Relaxed crystal structures

Ru2VSi (Fm-3m), relaxed in PBE:
{"group": "Fm-3m", "cell": {"a": 5.932}, "sites": [["V", "4a", 0, 0, 0], ["Si", "4b", 0.5, 0.5, 0.5], ["Ru", "8c", 0.25, 0.25, 0.25]]}

Ru2TiAl (Fm-3m), relaxed in PBE:
{"group": "Fm-3m", "cell": {"a": 6.089}, "sites": [["Ti", "4a", 0, 0, 0], ["Al", "4b", 0.5, 0.5, 0.5], ["Ru", "8c", 0.25, 0.25, 0.25]]}

ScRu2Al (Fm-3m), relaxed in PBE:
{"group": "Fm-3m", "cell": {"a": 6.218}, "sites": [["Sc", "4a", 0, 0, 0], ["Al", "4b", 0.5, 0.5, 0.5], ["Ru", "8c", 0.25, 0.25, 0.25]]}

Ru2ZrIn (Fm-3m), relaxed in PBE:
{"group": "Fm-3m", "cell": {"a": 6.489}, "sites": [["Zr", "4a", 0, 0, 0], ["In", "4b", 0.5, 0.5, 0.5], ["Ru", "8c", 0.25, 0.25, 0.25]]}

Ru2MoGa (Fm-3m), relaxed in PBE:
{"group": "Fm-3m", "cell": {"a": 6.132}, "sites": [["Mo", "4a", 0, 0, 0], ["Ga", "4b", 0.5, 0.5, 0.5], ["Ru", "8c", 0.25, 0.25, 0.25]]}

Ru2TaSn (Fm-3m), relaxed in PBE:
{"group": "Fm-3m", "cell": {"a": 6.39}, "sites": [["Ta", "4a", 0, 0, 0], ["Sn", "4b", 0.5, 0.5, 0.5], ["Ru", "8c", 0.25, 0.25, 0.25]]}

MgZrRu2 (Fm-3m), relaxed in PBE:
{"group": "Fm-3m", "cell": {"a": 6.387}, "sites": [["Zr", "4a", 0, 0, 0], ["Mg", "4b", 0.5, 0.5, 0.5], ["Ru", "8c", 0.25, 0.25, 0.25]]}
